Relaxed structures from a DFT study of these cases:
- the reaction N-H* + Ru(EtCp)2 → N-Ru(EtCp)* + EtCpH (Ru(EtCp)2 = bis(ethylcyclopentadienyl)ruthenium) at a full inhibitor layer of acetylacetone (enol) (bound by Hacac + NH2* → C5H7O2* + NH3; 3.4 per nm²), less one molecule per cell, on amorphous Si3N4 with 4.3 NH2 and 4.3 NH per nm²
- bis(ethylcyclopentadienyl)ruthenium adsorbed on a full inhibitor layer of acetylacetone (enol) (bound by Hacac + NH2* → C5H7O2* + NH3; 3.4 per nm²), less one molecule per cell, on amorphous Si3N4 with 4.3 NH2 and 4.3 NH per nm²
- the reaction [C5H7O2]* + Ru(EtCp)2 → EtCp* + [C5H7O2]Ru(EtCp) (Ru(EtCp)2 = bis(ethylcyclopentadienyl)ruthenium) at a full inhibitor layer of acetylacetone (enol) (bound by Hacac + NH2* → C5H7O2* + NH3; 3.4 per nm²), less one molecule per cell, on amorphous Si3N4 with 4.3 NH2 and 4.3 NH per nm²
- the reaction [C5H7O2]* + Ru(EtCp)2 → EtCp* + [C5H7O2]Ru(EtCp) (Ru(EtCp)2 = bis(ethylcyclopentadienyl)ruthenium) at a full inhibitor layer of acetylacetone (enol) (bound by Hacac + NH2* → C5H7O2* + NH3; 3.4 per nm²) on amorphous Si3N4 with 4.3 NH2 and 4.3 NH per nm²
- the reaction N-H* + Ru(EtCp)2 → N-Ru(EtCp)* + EtCpH (Ru(EtCp)2 = bis(ethylcyclopentadienyl)ruthenium) at a full inhibitor layer of acetylacetone (enol) (bound by Hacac + NH2* → C5H7O2* + NH3; 3.4 per nm²) on amorphous Si3N4 with 4.3 NH2 and 4.3 NH per nm²
- bis(ethylcyclopentadienyl)ruthenium adsorbed on a full inhibitor layer of acetylacetone (enol) (bound by Hacac + NH2* → C5H7O2* + NH3; 3.4 per nm²) on amorphous Si3N4 with 4.3 NH2 and 4.3 NH per nm²

They can include metastable forms and reference structures, such as a clean host or a free molecule. Learned potentials proposed many of the starting structures, and made any amorphous part.

A slab (C34H66N42O8RuSi31), relaxed in r2SCAN+rVV10 with the first 39 atoms held:
182
Lattice="10.7284 0 0 0.5929 10.8538 0 0 0 30" pbc="T T F"
H 2.188 4.547 6
H 5.754 2.33 6.18
H 10.494 4.261 6.169
H 3.997 7.335 6.398
H 6.981 8.052 6.418
H 3.483 2.948 6.589
H 6.258 10.457 6.727
H 5.228 4.859 6.786
Si 1.007 4.577 6.898
H 1.956 8.568 7.009
H 10.335 1.802 7.178
N 3.734 6.919 7.282
Si 5.192 1.868 7.478
N 3.711 2.662 7.536
N 8.811 6.255 7.483
H 2.967 10.382 7.474
N 5.474 0.144 7.553
H 8.732 0.884 7.606
H 11.187 8.916 7.608
N 0.959 6.191 7.706
Si 7.428 7.49 7.714
N 8.138 0.096 7.828
Si 4.791 5.75 7.882
Si 2.231 7.385 7.867
N 10.335 8.554 8.019
N 1.193 3.546 8.275
Si 10.277 6.88 8.401
N 3.258 10.443 8.433
Si 10.619 2.415 8.501
N 6.178 6.616 8.522
Si 6.697 0.455 8.707
N 6.376 2.136 8.839
Si 2.889 3.427 8.774
Si 9.291 9.658 8.783
Si 8.696 4.95 8.914
N 7.897 8.588 8.904
N 9.094 3.269 8.985
N 3.942 4.813 9.137
N 2.371 7.853 9.543
N 0.547 1.133 9.548
Si 2.268 0.798 9.611
Si 3.49 9.264 9.635
Si 7.495 3.026 9.839
N 9.793 5.968 9.787
N 7.275 4.739 9.897
N 3.073 2.273 10.003
N 4.988 8.638 10.019
Si 6.647 8.92 10.044
Si 6.426 6.2 10.216
N 7.114 10.531 10.348
N 9.658 10.517 10.312
Si 3.93 5.099 10.824
N 3.437 10.571 10.8
Si 10.543 0.254 10.886
Si 1.966 7.077 11.11
N 7.052 7.585 11.09
N 5.014 6.292 11.245
N 2.313 5.344 11.325
N 7.774 2.438 11.452
Si 10.025 5.756 11.45
Si 8.441 10.349 11.513
Si 3.668 2.453 11.618
N 4.658 3.795 11.6
Si 4.706 7.955 11.634
N 0.981 9.681 11.626
N 11.106 7.057 11.74
N 10.511 4.111 11.779
N 3.04 7.991 12.143
N 4.757 1.272 12.204
N 10.505 1.36 12.239
Si 9.435 2.763 12.281
Si 1.414 4.23 12.341
Si 4.399 10.702 12.253
Si 10.654 8.572 12.431
N 8.97 8.866 12.365
Si 6.456 1.729 12.533
H 5.086 4.066 12.474
N 8.728 6.036 12.538
Si 7.931 7.521 12.522
N 2.226 2.71 12.589
N 5.296 9.281 12.602
N 7.424 0.395 12.918
Si 2.159 9.352 12.867
Si 1.28 1.371 13.19
H 8.533 5.295 13.206
N 2.957 10.834 13.298
H 5.308 9.078 13.606
O 6.224 2.856 13.741
H 7.751 10.662 13.701
H 3.659 5.964 13.774
N 9.055 3.201 13.876
O 1.165 4.852 13.892
O 6.992 7.597 13.911
N 0.878 8.781 13.882
H 3.749 4.239 14.208
H 9.763 3.694 14.418
H 6.237 5.237 14.415
H 8.643 2.494 14.469
C 3.446 5.231 14.556
H 1.005 8.085 14.606
O 0.767 1.611 14.748
H 9.513 0.124 14.83
C 1.996 5.2 14.873
H 9.308 8.557 14.949
C 6.369 3.191 15.018
O 4.401 8.131 15.042
O 5.671 0.285 15.099
H 9.279 6.802 15.098
H 3.448 1.58 15.152
C 6.635 4.64 15.235
C 7.369 7.741 15.189
H 7.716 4.799 15.286
H 4.026 5.49 15.436
C 8.826 7.726 15.467
C 1.465 1.2 15.832
C 9.27 0.193 15.891
C 2.803 1.823 16
H 2.689 2.911 16.038
C 5.934 0.949 16.103
H 9.114 1.251 16.116
C 6.284 2.349 16.083
O 10.025 4.771 16.107
C 1.548 5.515 16.119
C 5.021 7.983 16.095
H 8.956 10.486 16.106
H 6.21 4.983 16.177
C 6.461 7.874 16.193
H 9.032 7.834 16.528
C 0.965 0.311 16.716
C 10.934 5.399 16.652
C 10.983 10.522 16.745
H 2.299 5.88 16.806
H 3.275 1.485 16.922
H 6.445 2.82 17.046
H 6.882 7.901 17.19
H 3.253 8.271 17.285
C 4.263 7.88 17.401
H 5.955 10.228 17.432
H 1.614 0.044 17.538
C 5.877 0.329 17.48
O 10.782 9.596 17.535
H 4.2 6.824 17.692
H 6.895 0.16 17.846
H 10.844 7.185 17.838
H 1.022 2.79 17.898
C 10.707 6.105 17.965
H 9.366 2.792 18.09
H 5.384 0.994 18.193
H 4.777 8.387 18.22
H 9.7 5.903 18.328
H 3.579 3.489 18.415
H 0.712 5.777 18.705
C 1.405 3.145 18.842
H 4.056 10.535 18.892
H 9.726 1.325 19.014
C 9.254 2.309 19.065
C 2.758 3.513 19.118
H 8.186 2.167 19.244
H 1.454 10.215 19.535
C 3.609 10.752 19.849
C 0.629 3.334 20.03
C 9.877 3.156 20.168
H 9.407 4.148 20.169
C 2.232 10.587 20.189
Ru 2.187 1.84 20.401
C 2.831 3.926 20.483
C 3.7 0.392 21.002
C 1.521 3.814 21.042
H 3.715 4.266 21
H 4.754 0.615 21.071
H 9.659 2.72 21.148
C 1.459 0.125 21.553
H 10.076 0.196 21.611
C 2.741 0.532 22.051
H 1.245 4.062 22.057
C 0.173 0.036 22.311
H 0.65 9.863 22.682
H 2.949 0.888 23.049
H 0.195 2.035 23.139
C 0.064 1.006 23.48
H 9.82 0.923 23.966
H 0.828 0.807 24.234

A slab (C34H66N42O8RuSi31), relaxed in r2SCAN+rVV10 with the first 39 atoms held:
182
Lattice="10.7284 0 0 0.5929 10.8538 0 0 0 30" pbc="T T F"
H 2.188 4.547 6
H 5.754 2.33 6.18
H 10.494 4.261 6.169
H 3.997 7.335 6.398
H 6.981 8.052 6.418
H 3.483 2.948 6.589
H 6.258 10.457 6.727
H 5.228 4.859 6.786
Si 1.007 4.577 6.898
H 1.956 8.568 7.009
H 10.335 1.802 7.178
N 3.734 6.919 7.282
Si 5.192 1.868 7.478
N 3.711 2.662 7.536
N 8.811 6.255 7.483
H 2.967 10.382 7.474
N 5.474 0.144 7.553
H 8.732 0.884 7.606
H 11.187 8.916 7.608
N 0.959 6.191 7.706
Si 7.428 7.49 7.714
N 8.138 0.096 7.828
Si 4.791 5.75 7.882
Si 2.231 7.385 7.867
N 10.335 8.554 8.019
N 1.193 3.546 8.275
Si 10.277 6.88 8.401
N 3.258 10.443 8.433
Si 10.619 2.415 8.501
N 6.178 6.616 8.522
Si 6.697 0.455 8.707
N 6.376 2.136 8.839
Si 2.889 3.427 8.774
Si 9.291 9.658 8.783
Si 8.696 4.95 8.914
N 7.897 8.588 8.904
N 9.094 3.269 8.985
N 3.942 4.813 9.137
N 2.371 7.853 9.543
Si 2.262 0.798 9.611
N 0.542 1.133 9.553
Si 3.488 9.264 9.635
Si 7.498 3.025 9.838
N 9.794 5.967 9.787
N 7.276 4.738 9.898
N 3.067 2.272 10.003
N 4.987 8.638 10.016
Si 6.646 8.92 10.044
Si 6.428 6.2 10.215
N 7.117 10.531 10.348
N 9.662 10.509 10.317
Si 3.929 5.101 10.823
N 3.427 10.57 10.801
Si 10.545 0.253 10.898
Si 1.964 7.079 11.11
N 7.054 7.585 11.089
N 5.016 6.292 11.244
N 2.312 5.345 11.323
N 7.781 2.43 11.447
Si 10.025 5.757 11.451
Si 8.443 10.342 11.516
Si 3.665 2.453 11.616
N 4.655 3.793 11.591
Si 4.706 7.955 11.632
N 0.98 9.682 11.643
N 11.106 7.058 11.743
N 10.511 4.111 11.784
N 3.041 7.992 12.141
N 4.754 1.269 12.193
Si 4.393 10.703 12.247
N 10.508 1.36 12.255
Si 9.437 2.762 12.287
Si 1.416 4.23 12.341
Si 10.654 8.569 12.444
N 8.971 8.863 12.377
Si 6.455 1.719 12.515
H 5.094 4.058 12.462
N 8.728 6.036 12.539
Si 7.929 7.52 12.525
N 2.227 2.71 12.595
N 5.303 9.289 12.584
N 7.418 0.389 12.917
Si 2.161 9.346 12.881
Si 1.285 1.37 13.209
H 8.53 5.289 13.199
N 2.961 10.832 13.308
H 5.334 9.087 13.583
O 6.215 2.847 13.705
H 3.67 5.949 13.705
H 7.753 10.661 13.706
N 9.052 3.214 13.88
O 1.174 4.858 13.894
O 6.977 7.605 13.903
N 0.88 8.772 13.895
H 3.765 4.237 14.19
H 6.211 5.244 14.208
H 9.763 3.707 14.418
H 8.626 2.522 14.479
C 3.468 5.24 14.511
H 1.008 8.071 14.615
H 9.522 0.119 14.846
O 0.776 1.614 14.77
C 2.025 5.219 14.851
O 4.352 8.116 14.935
C 6.344 3.252 14.96
C 6.586 4.713 15.082
H 7.664 4.882 15.149
H 9.2 6.751 15.122
H 9.286 8.508 15.059
O 5.702 0.347 15.162
H 3.439 1.63 15.205
C 7.313 7.743 15.193
H 4.058 5.53 15.372
C 8.759 7.668 15.52
C 9.271 0.196 15.905
C 1.454 1.245 15.884
C 2.789 1.879 16.049
H 6.131 5.117 15.98
C 4.957 8.183 16.007
C 6.031 1.042 16.126
H 9.104 1.255 16.118
C 6.288 2.46 16.062
H 2.674 2.966 16.08
O 10.064 4.862 16.141
C 1.61 5.545 16.105
H 8.961 10.48 16.116
C 6.378 7.951 16.163
H 8.93 7.714 16.593
C 11.014 5.434 16.68
C 0.942 0.377 16.783
H 2.386 5.91 16.768
C 10.984 10.534 16.764
H 3.271 1.551 16.969
H 6.452 2.97 17.005
H 3.14 8.389 17.131
H 6.767 7.984 17.175
C 4.206 8.579 17.255
H 4.333 9.659 17.386
H 6.774 10.206 17.427
C 6.151 0.435 17.506
H 7.884 5.281 17.488
O 10.806 9.566 17.504
H 1.575 0.116 17.623
H 7.04 0.8 18.025
H 5.28 5.902 17.992
C 10.872 6.076 18.039
H 11.101 7.145 17.969
H 5.287 0.73 18.11
H 4.594 8.094 18.153
C 7.331 5.08 18.393
H 9.867 5.95 18.436
C 5.963 5.405 18.665
H 0.869 5.642 18.734
H 8.949 8.538 18.918
H 6.365 9.15 19.431
C 7.852 4.406 19.54
H 8.859 4.03 19.639
C 8.389 8.272 19.804
C 5.654 4.938 19.979
Ru 7.243 6.425 20.103
C 7.027 8.603 20.084
C 6.822 4.32 20.531
H 4.698 5.021 20.477
H 4.252 9.284 20.542
H 4.085 7.529 20.567
C 8.901 7.567 20.936
H 9.905 7.184 21.038
C 4.176 8.415 21.199
C 6.686 8.108 21.384
H 6.528 2.611 21.749
H 8.981 2.996 21.821
H 3.259 8.522 21.78
C 6.906 3.636 21.859
C 7.857 7.47 21.907
C 5.391 8.299 22.11
C 8.311 3.59 22.446
H 8.729 4.595 22.521
H 6.225 4.137 22.554
H 5.466 9.203 22.728
H 5.256 7.467 22.809
H 7.93 7.005 22.879
H 8.303 3.14 23.439

A slab (C20H48N42O8Si31), relaxed in r2SCAN+rVV10 with the first 39 atoms held:
149
Lattice="10.7284 0 0 0.5929 10.8538 0 0 0 27.5" pbc="T T F"
H 2.188 4.547 6
H 5.754 2.33 6.18
H 10.494 4.261 6.169
H 3.997 7.335 6.398
H 6.981 8.052 6.417
H 3.483 2.948 6.589
H 6.258 10.457 6.727
H 5.228 4.859 6.786
Si 1.007 4.577 6.898
H 1.956 8.568 7.009
H 10.335 1.802 7.178
N 3.734 6.919 7.282
Si 5.192 1.868 7.478
N 3.711 2.662 7.536
N 8.811 6.255 7.483
H 2.967 10.382 7.474
N 5.474 0.144 7.553
H 8.732 0.884 7.605
H 11.187 8.916 7.608
N 0.959 6.191 7.706
Si 7.428 7.49 7.714
N 8.138 0.096 7.828
Si 4.791 5.75 7.882
Si 2.231 7.385 7.867
N 10.335 8.554 8.019
N 1.193 3.546 8.275
Si 10.277 6.88 8.401
N 3.258 10.443 8.433
Si 10.619 2.415 8.501
N 6.178 6.616 8.522
Si 6.697 0.455 8.707
N 6.376 2.136 8.839
Si 2.889 3.427 8.774
Si 9.291 9.658 8.783
Si 8.696 4.95 8.914
N 7.897 8.588 8.904
N 9.094 3.269 8.985
N 3.942 4.813 9.137
N 2.371 7.853 9.543
Si 2.266 0.798 9.611
N 0.545 1.133 9.55
Si 3.489 9.264 9.635
Si 7.496 3.025 9.838
N 9.793 5.968 9.787
N 7.276 4.738 9.897
N 3.07 2.273 10.004
N 4.988 8.638 10.016
Si 6.647 8.919 10.044
Si 6.427 6.2 10.216
N 7.115 10.531 10.348
N 9.66 10.514 10.314
Si 3.93 5.101 10.824
N 3.432 10.57 10.801
Si 10.546 0.252 10.89
Si 1.963 7.078 11.11
N 7.055 7.583 11.087
N 5.016 6.293 11.246
N 2.312 5.344 11.323
N 7.776 2.434 11.448
Si 10.022 5.755 11.451
Si 8.442 10.347 11.514
Si 3.667 2.453 11.618
N 4.657 3.795 11.598
Si 4.703 7.956 11.632
N 0.982 9.677 11.627
N 11.104 7.056 11.744
N 10.509 4.109 11.779
N 3.039 7.991 12.142
N 4.757 1.272 12.198
N 10.511 1.356 12.247
Si 9.436 2.757 12.281
Si 1.414 4.228 12.336
Si 4.399 10.703 12.252
Si 10.653 8.571 12.435
N 8.969 8.864 12.37
Si 6.456 1.726 12.528
H 5.088 4.065 12.472
N 8.724 6.033 12.538
Si 7.928 7.52 12.522
N 2.228 2.712 12.591
N 5.298 9.282 12.595
N 7.427 0.395 12.916
Si 2.159 9.352 12.87
Si 1.284 1.372 13.202
H 8.536 5.297 13.213
N 2.961 10.834 13.303
H 5.315 9.081 13.597
O 6.219 2.857 13.733
H 7.753 10.661 13.698
H 3.647 5.988 13.785
N 9.051 3.186 13.876
O 1.162 4.856 13.887
O 6.981 7.595 13.906
N 0.877 8.786 13.884
H 3.745 4.261 14.205
H 9.745 3.7 14.417
H 6.236 5.228 14.413
H 8.657 2.469 14.47
C 3.435 5.248 14.561
H 0.996 8.108 14.627
O 0.785 1.621 14.766
H 9.525 0.129 14.856
C 1.984 5.205 14.87
C 6.373 3.182 15.009
O 4.378 8.131 15
H 9.286 8.55 14.988
O 5.651 0.284 15.066
H 9.25 6.792 15.094
H 3.447 1.705 15.153
C 6.63 4.631 15.236
C 7.341 7.732 15.189
H 7.709 4.798 15.299
H 4.01 5.501 15.445
C 8.796 7.707 15.482
C 9.32 0.175 15.927
C 1.491 1.237 15.858
C 2.811 1.901 16.021
O 9.993 4.788 16.036
C 5.926 0.936 16.075
C 6.295 2.33 16.068
H 2.664 2.982 16.095
C 1.525 5.502 16.117
C 4.982 7.997 16.063
H 9.173 1.229 16.18
H 6.193 4.968 16.174
C 6.419 7.871 16.181
H 9.015 10.459 16.155
H 8.997 7.789 16.547
C 10.91 5.351 16.635
C 1.016 0.331 16.737
C 11.067 10.469 16.716
H 2.268 5.861 16.816
H 3.318 1.548 16.916
H 6.458 2.792 17.034
H 6.825 7.896 17.184
H 3.176 8.265 17.197
C 5.852 0.299 17.444
C 4.202 7.938 17.359
O 10.928 9.455 17.397
H 5.863 10.239 17.391
H 1.672 0.053 17.554
H 4.198 6.905 17.726
H 6.863 0.05 17.784
C 10.681 5.93 18.01
H 10.863 7.009 17.994
H 4.669 8.535 18.145
H 5.426 0.982 18.181
H 9.661 5.728 18.331
H 0.656 5.498 18.727

A slab (C29H61N43O6RuSi31), relaxed in r2SCAN+rVV10 with the first 39 atoms held:
171
Lattice="10.7284 0 0 0.5929 10.8538 0 0 0 30" pbc="T T F"
H 2.188 4.547 6
H 5.754 2.33 6.18
H 10.494 4.261 6.169
H 3.997 7.335 6.398
H 6.981 8.052 6.418
H 3.483 2.948 6.589
H 6.258 10.457 6.727
H 5.228 4.859 6.786
Si 1.007 4.577 6.898
H 1.956 8.568 7.009
H 10.335 1.802 7.178
N 3.734 6.919 7.282
Si 5.192 1.868 7.478
N 3.711 2.662 7.536
N 8.811 6.255 7.483
H 2.967 10.382 7.474
N 5.474 0.144 7.553
H 8.732 0.884 7.606
H 11.187 8.916 7.608
N 0.959 6.191 7.706
Si 7.428 7.49 7.714
N 8.138 0.096 7.828
Si 4.791 5.75 7.882
Si 2.231 7.385 7.867
N 10.335 8.554 8.019
N 1.193 3.546 8.275
Si 10.277 6.88 8.401
N 3.258 10.443 8.433
Si 10.619 2.415 8.501
N 6.178 6.616 8.522
Si 6.697 0.455 8.707
N 6.376 2.136 8.839
Si 2.889 3.427 8.774
Si 9.291 9.658 8.783
Si 8.696 4.95 8.914
N 7.897 8.588 8.904
N 9.094 3.269 8.985
N 3.942 4.813 9.137
N 2.371 7.853 9.543
N 0.547 1.137 9.547
Si 2.265 0.796 9.615
Si 3.49 9.26 9.632
Si 7.498 3.025 9.841
N 9.782 5.975 9.789
N 7.274 4.739 9.893
N 3.062 2.272 10.012
N 4.986 8.627 10.006
Si 6.643 8.925 10.038
Si 6.427 6.197 10.217
N 7.106 10.536 10.338
N 9.651 10.542 10.299
Si 3.937 5.086 10.829
N 3.431 10.561 10.805
Si 10.533 0.27 10.879
Si 1.974 7.07 11.102
N 7.033 7.593 11.103
N 2.317 5.341 11.315
N 5.018 6.282 11.25
Si 10.021 5.764 11.447
N 7.793 2.448 11.453
Si 8.436 10.363 11.501
Si 3.654 2.446 11.636
N 4.637 3.784 11.608
Si 4.727 7.948 11.627
N 0.979 9.689 11.595
N 0.389 7.054 11.732
N 10.508 4.124 11.795
N 3.051 7.993 12.136
N 4.736 1.265 12.243
N 10.492 1.365 12.243
Si 9.428 2.773 12.284
Si 1.42 4.237 12.336
N 8.987 8.876 12.31
Si 4.38 10.706 12.261
Si 10.655 8.576 12.397
H 5.135 3.971 12.479
N 8.706 6.034 12.527
Si 7.957 7.542 12.512
Si 6.459 1.756 12.55
N 2.208 2.711 12.617
N 5.264 9.281 12.602
Si 2.15 9.36 12.831
N 7.391 0.375 12.9
Si 1.254 1.369 13.207
N 2.935 10.835 13.308
H 8.864 5.585 13.424
H 5.782 9.286 13.475
H 7.78 10.649 13.709
N 6.203 2.884 13.809
H 3.66 6.117 13.785
N 0.88 8.771 13.849
N 9.061 3.173 13.91
O 1.196 4.916 13.861
O 7.175 7.836 13.95
H 6.272 5.384 14.079
H 7.052 3.309 14.171
H 9.694 3.822 14.37
H 3.782 4.461 14.384
H 8.874 2.397 14.528
H 1.002 8.036 14.535
H 5.605 2.568 14.561
C 3.411 5.461 14.626
O 0.681 1.561 14.757
C 1.938 5.454 14.816
C 6.644 5.771 15.03
C 6.634 7.248 15.012
H 10.343 10.186 15.106
H 7.671 5.418 15.158
O 6.386 10.21 15.202
H 3.358 1.67 15.312
O 9.8 5.708 15.371
H 3.914 5.833 15.516
H 9.1 0.874 15.605
H 2.537 3.155 15.819
H 6.053 5.366 15.848
C 1.331 1.406 15.926
C 1.355 6.006 15.919
C 2.648 2.091 16.034
C 6.121 7.998 16.03
C 9.92 10.725 15.96
C 10.657 6.147 16.143
C 6.07 9.441 16.118
H 7.114 1.473 16.321
H 9.014 10.228 16.303
H 2.02 6.425 16.665
C 7.072 2.379 16.908
H 9.179 3.162 16.882
H 5.74 7.44 16.875
C 0.82 0.705 16.964
H 3.049 1.972 17.037
C 10.926 10.756 17.068
C 8.152 3.27 17.203
H 4.57 10.445 17.233
C 10.252 6.896 17.383
H 9.176 7.061 17.381
C 5.564 10.025 17.415
H 4.921 2.447 17.494
C 5.896 2.902 17.526
H 10.76 7.86 17.463
H 6.216 10.845 17.726
H 1.425 0.677 17.864
C 7.634 4.333 18.007
O 10.758 10.079 18.082
C 6.233 4.112 18.215
H 4.94 5.796 18.22
H 5.488 9.29 18.216
H 10.534 6.32 18.27
H 8.196 5.172 18.391
H 3.452 3.877 18.74
C 5.287 5.027 18.927
Ru 7.381 2.458 19.064
H 10.311 3.951 19.361
H 8.299 10.419 19.428
C 4.07 4.327 19.52
H 9.872 1.075 19.708
H 5.833 5.562 19.709
C 7.74 0.499 19.968
C 8.904 1.31 20.122
H 3.442 5.032 20.068
H 4.381 3.533 20.202
H 0.593 2.911 20.362
C 10.662 3.781 20.382
C 6.663 1.143 20.65
H 5.649 0.779 20.727
H 0.529 4.64 20.695
C 8.559 2.466 20.893
C 7.168 2.353 21.221
C 9.483 3.563 21.324
H 8.906 4.488 21.419
H 6.604 3.066 21.806
H 9.861 3.336 22.328

A slab (C29H61N43O6RuSi31), relaxed in r2SCAN+rVV10 with the first 39 atoms held:
171
Lattice="10.7284 0 0 0.5929 10.8538 0 0 0 30" pbc="T T F"
H 2.188 4.547 6
H 5.754 2.33 6.18
H 10.494 4.261 6.169
H 3.997 7.335 6.398
H 6.981 8.052 6.418
H 3.483 2.948 6.589
H 6.258 10.457 6.727
H 5.228 4.859 6.786
Si 1.007 4.577 6.898
H 1.956 8.568 7.009
H 10.335 1.802 7.178
N 3.734 6.919 7.282
Si 5.192 1.868 7.478
N 3.711 2.662 7.536
N 8.811 6.255 7.483
H 2.967 10.382 7.474
N 5.474 0.144 7.553
H 8.732 0.884 7.606
H 11.187 8.916 7.608
N 0.959 6.191 7.706
Si 7.428 7.49 7.714
N 8.138 0.096 7.828
Si 4.791 5.75 7.882
Si 2.231 7.385 7.867
N 10.335 8.554 8.019
N 1.193 3.546 8.275
Si 10.277 6.88 8.401
N 3.258 10.443 8.433
Si 10.619 2.415 8.501
N 6.178 6.616 8.522
Si 6.697 0.455 8.707
N 6.376 2.136 8.839
Si 2.889 3.427 8.774
Si 9.291 9.658 8.783
Si 8.696 4.95 8.914
N 7.897 8.588 8.904
N 9.094 3.269 8.985
N 3.942 4.813 9.137
N 2.371 7.853 9.543
N 0.549 1.139 9.548
Si 2.266 0.796 9.614
Si 3.491 9.259 9.63
Si 7.499 3.024 9.845
N 9.782 5.976 9.79
N 7.275 4.738 9.894
N 3.065 2.271 10.01
N 4.985 8.624 10.009
Si 6.642 8.921 10.039
Si 6.426 6.196 10.217
N 7.104 10.534 10.335
N 9.648 10.548 10.296
Si 3.936 5.087 10.83
N 3.435 10.561 10.802
Si 10.531 0.272 10.877
Si 1.972 7.071 11.105
N 7.04 7.588 11.099
N 2.315 5.34 11.314
N 5.017 6.283 11.252
Si 10.021 5.768 11.448
N 7.792 2.452 11.462
Si 8.434 10.362 11.497
Si 3.658 2.446 11.631
N 4.641 3.784 11.607
Si 4.718 7.946 11.63
N 0.98 9.69 11.587
N 0.388 7.058 11.739
N 10.503 4.124 11.792
N 3.046 7.991 12.142
N 4.737 1.266 12.242
N 10.49 1.366 12.243
Si 9.426 2.775 12.291
Si 1.415 4.234 12.33
N 8.987 8.879 12.303
Si 4.384 10.705 12.256
Si 10.654 8.584 12.402
H 5.136 3.976 12.476
N 8.709 6.037 12.533
Si 7.96 7.546 12.51
Si 6.459 1.752 12.557
N 2.208 2.71 12.606
N 5.269 9.281 12.596
Si 2.146 9.364 12.829
N 7.383 0.367 12.898
Si 1.26 1.369 13.198
N 2.939 10.836 13.302
H 8.907 5.629 13.442
H 5.751 9.277 13.49
H 7.776 10.639 13.705
N 6.217 2.863 13.829
H 3.777 5.899 13.83
N 9.08 3.153 13.938
O 1.186 4.909 13.856
N 0.871 8.803 13.854
H 6.352 5.36 13.964
O 7.186 7.85 13.953
H 7.07 3.264 14.207
H 9.724 3.813 14.366
H 3.711 4.216 14.353
H 9.01 2.342 14.54
H 1.001 8.072 14.541
H 5.578 2.579 14.559
C 3.444 5.236 14.636
O 0.683 1.577 14.743
C 1.976 5.38 14.81
H 9.532 0.168 14.873
C 6.667 5.734 14.94
C 6.606 7.209 14.963
H 7.698 5.409 15.099
H 3.309 1.266 15.341
O 6.235 10.157 15.253
O 9.857 5.942 15.403
H 3.964 5.509 15.55
H 6.054 5.291 15.718
C 9.04 0.098 15.839
C 1.262 1.296 15.925
H 2.722 2.839 15.898
C 1.452 6.028 15.887
H 9.038 10.038 15.888
H 8.329 0.925 15.951
C 6.01 7.9 15.975
C 2.667 1.762 16.078
C 10.79 6.391 16.074
C 5.898 9.337 16.115
H 2.163 6.412 16.608
H 5.524 1.894 16.705
H 5.605 7.295 16.777
C 0.599 0.683 16.935
H 7.952 3.059 16.893
C 9.984 0.117 17.013
H 3.047 1.548 17.073
C 10.548 7.426 17.144
H 9.551 7.851 17.063
H 0.559 8.227 17.091
C 5.746 2.81 17.234
H 4.197 9.926 17.243
C 7.036 3.417 17.342
H 8.162 6.17 17.44
C 5.276 9.822 17.402
H 5.677 10.799 17.668
H 1.148 0.581 17.864
C 4.819 3.629 17.955
H 3.762 3.454 18.076
C 6.919 4.614 18.12
H 10.658 6.967 18.132
O 10.209 10.486 18.082
H 5.425 9.121 18.224
C 8.007 5.606 18.366
C 5.541 4.737 18.496
H 8.945 5.069 18.543
H 9.705 2.881 18.785
H 5.118 5.527 19.099
Ru 6.351 2.889 19.328
H 6.852 7.189 19.296
C 7.727 6.571 19.509
H 8.126 0.592 19.596
H 10.313 1.54 19.74
C 10.152 2.619 19.747
H 8.568 7.248 19.667
H 0.396 3.109 19.821
H 5.509 0.179 20.079
C 7.481 1.232 20.181
C 6.09 1.018 20.428
H 7.535 6.032 20.439
C 7.869 2.45 20.831
C 9.245 3.037 20.898
H 9.16 4.128 20.939
C 5.606 2.097 21.225
C 6.702 2.978 21.472
H 4.596 2.222 21.582
H 9.705 2.735 21.847
H 6.665 3.889 22.052
